Relaxed surfaces of Cs2TeSe4 (C2/m)

Miller indices refer to the conventional cell with roughly a = 11.6 Å, b = 8.8 Å, c = 5.3 Å, beta = 115.6°. A slab's termination, or an adsorbate's site, needn't be the most stable one. Unless it was free, the lattice is the bulk crystal's, which may come from another functional.

A (110) slab (4 Cs, 8 Se and 2 Te atoms), relaxed in r2SCAN+rVV10:
14
Lattice="5.3431 0 0 2.5597 6.8331 0 0 0 27.4798" pbc="T T F"
Cs 4.496 4.231 8.236
Se 3.54 0.724 8.291
Se 1.826 1.962 9.337
Te 5.317 0.034 10.329
Se 6.088 4.918 11.364
Se 4.388 6.165 12.441
Cs 3.447 2.59 12.579
Cs 7.016 5.41 14.901
Se 0.732 1.835 15.039
Se 4.374 3.082 16.116
Te 2.586 1.132 17.151
Se 3.294 6.038 18.143
Se 4.363 0.443 19.189
Cs 5.966 3.769 19.244

A (22-1) slab (8 Cs, 16 Se and 4 Te atoms), relaxed in r2SCAN+rVV10:
28
Lattice="7.2968 0 0 -1.7579 10.471 0 0 0 26.7904" pbc="T T F"
Se 1.541 0.44 8.403
Se 3.898 5.497 8.401
Cs 0.315 5.976 8.398
Cs 5.64 2.306 8.573
Se 4.436 7.802 8.552
Te 2.205 9.292 8.91
Se 2.064 2.656 9.034
Se 2.112 9.523 11.513
Cs -1.515 9.726 11.527
Se -0.377 4.215 11.608
Te 1.942 2.787 11.763
Cs 3.813 6.162 11.867
Se 4.51 1.281 11.962
Se 0.191 6.472 12.039
Se 1.916 2.974 14.752
Se 4.894 8.165 14.829
Cs 5.59 3.284 14.923
Te 0.165 6.658 15.028
Se 2.484 5.231 15.182
Cs 1.864 10.19 15.264
Se 5.534 10.393 15.277
Se 0.043 6.79 17.756
Te 7.199 0.154 17.881
Se 4.968 1.643 18.239
Cs 3.764 7.14 18.217
Cs 1.793 3.469 18.393
Se 5.506 3.948 18.39
Se 0.566 9.005 18.387

A (11-1) slab (6 Cs, 12 Se and 3 Te atoms), relaxed in r2SCAN+rVV10:
21
Lattice="7.2968 0 0 0.1164 7.3774 0 0 0 29.4049" pbc="T T F"
Se 3.818 1.908 8.167
Cs 0.167 2.203 8.361
Se 4.249 3.908 9.303
Te 2.116 4.96 10.469
Se 7.043 6.796 10.594
Cs 3.717 0.917 11.55
Se 0.114 1.163 12.109
Cs 5.623 4.378 12.848
Se 1.948 4.082 12.989
Se 2.553 5.969 14.279
Te 0 0 14.702
Se 4.86 1.409 15.125
Se 5.465 3.295 16.416
Cs 1.79 3 16.557
Se 7.299 6.214 17.296
Cs 3.696 6.46 17.855
Se 0.37 0.581 18.811
Te 5.298 2.417 18.936
Se 3.164 3.469 20.102
Cs 7.247 5.174 21.044
Se 3.595 5.47 21.238

A (11-1) slab (10 Cs, 20 Se and 5 Te atoms), relaxed in r2SCAN+rVV10:
35
Lattice="7.2968 0 0 0.1164 7.3774 0 0 0 38.5376" pbc="T T F"
Se 3.838 1.905 8.206
Cs 0.177 2.121 8.39
Se 4.325 3.885 9.362
Te 2.146 4.997 10.38
Se 6.994 6.722 10.646
Cs 3.732 0.913 11.579
Se 0.099 1.119 12.116
Se 1.977 4.111 12.86
Cs 5.642 4.306 12.999
Se 2.576 5.965 14.201
Te 7.281 0.006 14.675
Se 4.892 1.366 15.197
Cs 1.785 3.027 16.358
Se 5.469 3.158 16.634
Se 7.368 6.205 17.325
Cs 3.767 6.355 17.701
Se 0.53 0.636 18.74
Te 5.422 2.046 19.269
Se 3.018 3.455 19.797
Cs 7.194 5.113 20.837
Se 3.593 5.263 21.213
Se 5.376 0.933 21.904
Cs 1.763 1.064 22.18
Se 5.953 2.725 23.341
Te 3.564 4.085 23.863
Se 1.088 5.503 24.337
Cs 5.32 7.163 25.539
Se 1.688 7.357 25.677
Se 3.449 2.973 26.422
Cs 7.113 3.178 26.958
Se 3.968 4.746 27.892
Te 1.518 6.472 28.158
Se 6.52 0.206 29.175
Cs 3.372 1.97 30.148
Se 7.007 2.186 30.332

A (111) slab (8 Cs, 16 Se and 4 Te atoms), relaxed in r2SCAN+rVV10 with the first 12 atoms held:
28
Lattice="7.2968 0 0 -3.865 9.706 0 0 0 30.8489" pbc="T T F"
Se 3.332 9.366 13.541
Cs 3.539 5.687 13.649
Te -0.116 2.498 13.689
Cs -0.34 9.015 13.729
Se -0.133 5.336 13.837
Se 2.332 2.456 15.132
Se 2.741 8.641 15.717
Se -2.091 5.762 17.012
Cs 5.413 2.083 17.12
Cs 1.534 5.411 17.2
Te -2.107 8.6 17.16
Se 1.742 1.732 17.308
Se -2.178 9.648 8.313
Cs 1.43 9.439 9.447
Se 5.334 3.318 10.043
Cs 1.689 2.93 10.164
Te -1.869 6.248 10.367
Se -2.284 8.946 10.548
Se 0.351 6.105 11.648
Se 4.766 2.513 12.19
Se 0.307 8.585 18.659
Se 4.722 4.993 19.201
Se 0.061 2.152 20.301
Te -0.355 4.85 20.482
Cs 3.384 8.168 20.685
Se -0.261 7.78 20.806
Cs 3.643 1.659 21.402
Se -0.045 1.45 22.536

A (001) slab (12 Cs, 24 Se and 6 Te atoms), relaxed in r2SCAN+rVV10:
42
Lattice="7.2968 0 0 -3.3153 14.04 0 0 0 30.7765" pbc="T T F"
Te 3.7 14.037 8.407
Se 3.985 11.637 9.296
Se -0.225 8.027 9.442
Se 4.927 1.091 9.469
Cs -0.985 4.527 9.509
Se 2.644 4.179 9.617
Cs 0.347 11.467 9.686
Cs 3.612 8.052 10.76
Cs 1.761 1.312 11.527
Se -2.713 11.772 11.557
Se 5.456 1.409 11.735
Se 0.121 8.169 11.772
Se 2.63 4.871 11.871
Te 0.173 5.657 12.884
Te 2.047 12.584 13.013
Se 2.127 10.154 14.181
Se 0.008 2.996 14.254
Se 4.899 6.29 14.337
Se -0.213 13.301 14.282
Cs -1.518 9.828 14.588
Cs 3.728 2.906 14.685
Cs 3.918 13.903 16.092
Cs 1.867 6.982 16.188
Se 2.747 10.52 16.439
Se 0.563 3.509 16.495
Se 0.341 13.814 16.523
Se 5.519 6.656 16.596
Te 5.599 4.226 17.764
Te 0.177 11.153 17.892
Se -2.281 11.939 18.905
Se 5.505 1.361 19.042
Se 0.228 8.641 19.005
Cs 1.904 1.458 19.249
Se 3.062 5.037 19.219
Cs 4.034 8.757 20.017
Cs 0.003 5.343 21.09
Se -2.295 12.631 21.16
Se 6.035 1.679 21.307
Se 0.574 8.783 21.335
Cs 1.334 12.283 21.268
Se 3.661 5.173 21.48
Te 3.946 2.773 22.369

A (311) slab (10 Cs, 20 Se and 5 Te atoms), relaxed in r2SCAN+rVV10:
35
Lattice="10.4473 0 0 -0.3358 10.2894 0 0 0 28.923" pbc="T T F"
Se 9.744 5.549 8.667
Cs 2.715 6.657 8.753
Se 1.922 10.196 9.342
Te 1.432 2.514 10.023
Se 3.811 3.232 10.591
Se 0.334 5.048 10.727
Cs 9.323 8.461 10.654
Cs 7.486 3.912 11.013
Se 2.38 9.19 11.424
Se 5.913 7.432 11.508
Te 5.002 10 12.087
Se 4.387 2.41 12.727
Se 7.95 0.584 12.756
Cs 2.95 5.876 13.113
Se 6.537 6.482 13.582
Cs 1.037 1.291 13.682
Se 10.088 4.71 13.996
Te 9.09 7.365 14.461
Se 8.092 10.021 14.927
Cs 7.032 3.15 15.241
Se 1.196 8.248 15.341
Cs 4.782 8.855 15.81
Se 3.682 2.031 16.196
Se 0.118 3.857 16.167
Te 2.731 4.731 16.836
Se 1.82 7.298 17.415
Se 5.353 5.541 17.499
Cs 0.583 0.529 17.91
Se 7.399 9.683 18.196
Se 4.258 1.209 18.332
Cs 8.857 6.269 18.269
Te 6.637 1.927 18.9
Se 5.81 4.534 19.581
Cs 5.018 8.073 20.17
Se 8.436 9.182 20.256

A (100) slab (6 Cs, 12 Se and 3 Te atoms), relaxed in r2SCAN+rVV10:
21
Lattice="5.3431 0 0 0 8.7997 0 0 0 30.51" pbc="T T F"
Cs 3.703 0 8.275
Se 0.973 2.404 9.16
Se 0.973 6.395 9.16
Te 2.795 4.4 9.965
Se 4.623 2.38 10.809
Se 4.623 6.42 10.809
Cs 1.875 0 11.883
Cs 0.907 4.4 13.385
Se 3.523 2.018 14.432
Se 3.523 6.782 14.432
Te 0 0 15.255
Se 1.82 2.018 16.078
Se 1.82 6.782 16.078
Cs 4.436 4.4 17.125
Cs 3.468 0 18.627
Se 0.721 2.38 19.701
Se 0.721 6.42 19.701
Te 2.548 4.4 20.545
Se 4.37 2.404 21.35
Se 4.37 6.395 21.35
Cs 1.64 0 22.235

A (31-1) slab (8 Cs, 16 Se and 4 Te atoms), relaxed in r2SCAN+rVV10:
28
Lattice="7.3783 0 0 -3.2318 9.7744 0 0 0 28.71" pbc="T T F"
Cs 3.26 2.266 8.259
Se -2.356 7.2 8.28
Se 3.237 5.698 8.545
Te -3.047 9.472 9.426
Se 6.337 2.412 10.127
Se 0.746 3.959 10.186
Cs 0.923 7.685 10.216
Cs 5.113 5.518 11.574
Se 3.062 1.078 11.738
Se -1.97 9.316 11.806
Te 1.927 3.636 12.633
Se 0.935 6.058 13.514
Se 2.742 7.586 13.456
Cs 6.189 1.557 13.616
Cs -0.142 9.205 15.094
Se 5.112 4.704 15.196
Se 3.305 3.176 15.254
Te 4.12 7.126 16.077
Se 0.639 1.446 16.904
Se 2.986 9.683 16.972
Cs 0.934 5.244 17.136
Cs 5.124 3.076 18.494
Se -2.077 6.803 18.524
Se -0.29 8.35 18.583
Te 1.715 1.29 19.284
Se 2.81 5.063 20.165
Se 1.025 3.562 20.43
Cs 2.787 8.495 20.451

A (221) slab (10 Cs, 20 Se and 5 Te atoms), relaxed in r2SCAN+rVV10 with the first 13 atoms held:
35
Lattice="7.2968 0 0 1.5574 13.7552 0 0 0 28.3037" pbc="T T F"
Cs 1.665 8.125 12.469
Se 5.29 7.738 12.562
Se 4.732 1.069 12.766
Se 7.754 4.625 13.088
Se 1.457 11.712 13.292
Cs 5.083 11.325 13.386
Te 7.18 0.665 14.152
Cs 3.539 3.761 14.918
Se 7.164 3.374 15.011
Se 8.164 10.461 15.215
Se 2.332 0.261 15.537
Se 3.332 7.349 15.741
Cs 6.957 6.961 15.835
Se 3.257 13.302 8.284
Cs 7.009 6.139 8.442
Se 3.375 6.682 8.36
Te 3.549 9.424 9.392
Cs 6.846 12.737 9.388
Se 3.156 12.019 10.249
Se 2.832 5.423 10.283
Se 5.777 8.963 10.598
Cs 1.691 1.938 10.896
Se 5.305 2.342 10.862
Te 5.282 4.946 11.668
Te 3.34 10.141 16.636
Se 3.317 12.744 17.442
Cs 6.93 13.148 17.407
Se 2.844 6.123 17.706
Se 5.79 9.663 18.02
Se 5.465 3.067 18.055
Cs 1.775 2.349 18.915
Te 5.073 5.662 18.912
Se 5.247 8.404 19.944
Cs 1.612 8.947 19.862
Se 5.364 1.785 20.02

A (112) slab (10 Cs, 20 Se and 5 Te atoms), relaxed in r2SCAN+rVV10 with the first 14 atoms held:
35
Lattice="7.2968 0 0 1.441 16.1845 0 0 0 28.1146" pbc="T T F"
Cs 3.539 7.035 12.294
Se 5.764 13.678 12.353
Se 7.164 6.732 12.553
Te 7.18 3.928 13.017
Se 7.197 1.125 13.48
Cs 3.525 0.822 13.739
Se 2.741 10.364 13.68
Se 2.332 4.197 14.434
Cs 1.548 13.739 14.375
Se 5.173 13.437 14.634
Te 5.19 10.633 15.098
Se 5.206 7.829 15.562
Se 6.606 0.884 15.762
Cs 1.534 7.526 15.821
Se 1.653 0.451 8.346
Cs 5.216 0.685 9.418
Cs 1.312 3.891 9.405
Se 4.911 4.264 9.526
Se 7.854 7.191 10.37
Se 1.558 0.136 10.652
Te 3.492 13.719 11.096
Cs 6.806 10.267 11.448
Se 3.162 10.687 11.404
Se 4.702 3.589 11.752
Cs 5.349 4.253 16.403
Se 1.7 3.998 16.729
Se 7.702 11.013 16.674
Te 1.516 1.144 17.082
Se 3.453 14.591 17.46
Se 4.774 7.61 17.901
Cs 3.493 11.057 18.577
Cs 7.085 14.539 18.575
Se 7.147 10.619 18.936
Te 6.926 8.096 19.267
Se 3.363 14.303 19.796

A (11-2) slab (10 Cs, 20 Se and 5 Te atoms), relaxed in r2SCAN+rVV10 with the first 14 atoms held:
35
Lattice="7.2968 0 0 2.1071 13.5047 0 0 0 29.654" pbc="T T F"
Se 2.565 5.857 12.629
Se 2.091 11.583 13.179
Cs 1.767 2.381 13.59
Te 7.413 6.943 13.58
Cs 5.762 11.504 13.569
Se 5.439 2.303 13.98
Se 4.965 8.029 14.53
Se 2.681 12.8 15.124
Se 7.397 5.021 15.674
Te 5.422 0.381 16.074
Cs 3.772 4.943 16.064
Cs 1.884 9.324 16.085
Se 5.555 9.245 16.475
Se 2.974 1.467 17.025
Se 3.921 11.253 8.135
Cs 7.532 11.204 8.431
Se 7.108 7.859 9.535
Se 4.453 12.577 9.986
Cs 3.504 8.432 10.33
Se 2.253 4.511 10.745
Cs 5.907 4.616 10.818
Te 2.248 13.283 11.19
Se 7.317 8.921 11.61
Se 4.805 1.148 12.048
Se 7.946 6.211 17.656
Se 7.498 11.783 18.327
Cs 7.196 2.838 18.548
Te 5.46 7.587 18.491
Cs 3.886 11.864 18.509
Se 3.543 2.59 19.048
Se 3.172 8.44 19.687
Se 7.985 13.046 20.255
Te 3.758 0.82 20.904
Cs 7.315 9.522 21.29
Se 3.63 9.983 21.417

A (041) slab (12 Cs, 24 Se and 6 Te atoms), relaxed in r2SCAN+rVV10 with the first 18 atoms held:
42
Lattice="10.6176 0 0 -1.2303 11.5769 0 0 0 29.0356" pbc="T T F"
Cs 0.234 1.288 12.19
Se 5.912 1.437 12.216
Se 3.032 7.73 12.82
Cs 8.71 7.879 12.846
Se 3.8 1.957 13.153
Te 7.736 3.185 13.518
Se 1.055 4.412 13.882
Cs 5.532 10.068 14.189
Se 0.592 10.217 14.216
Se 9.56 4.932 14.82
Cs 4.621 5.081 14.846
Se 9.097 10.737 15.153
Te 3.647 0.388 15.518
Se 7.583 1.615 15.882
Cs 1.442 7.271 16.189
Se 7.12 7.42 16.215
Se 5.471 2.135 16.82
Cs 0.531 2.284 16.846
Cs 8.646 6.983 8.234
Se 3.592 7.051 8.236
Se 1.46 7.497 9.126
Te 5.416 8.638 9.767
Se 9.403 9.905 9.995
Cs 4.399 4.06 10.154
Se 9.981 4.261 10.159
Se 7.219 10.516 10.692
Cs 2.187 10.587 10.851
Se 7.887 4.743 11.13
Te 1.149 5.928 11.371
Se 5.143 7.173 11.912
Se 5.01 7.976 17.124
Te 9.003 9.221 17.664
Se 2.265 10.406 17.905
Cs 7.965 4.563 18.185
Se 2.933 4.633 18.344
Se 0.172 10.888 18.877
Cs 5.754 11.089 18.882
Se 0.749 5.244 19.04
Te 4.736 6.511 19.268
Se 8.692 7.652 19.909
Se 6.561 8.098 20.799
Cs 1.506 8.167 20.802
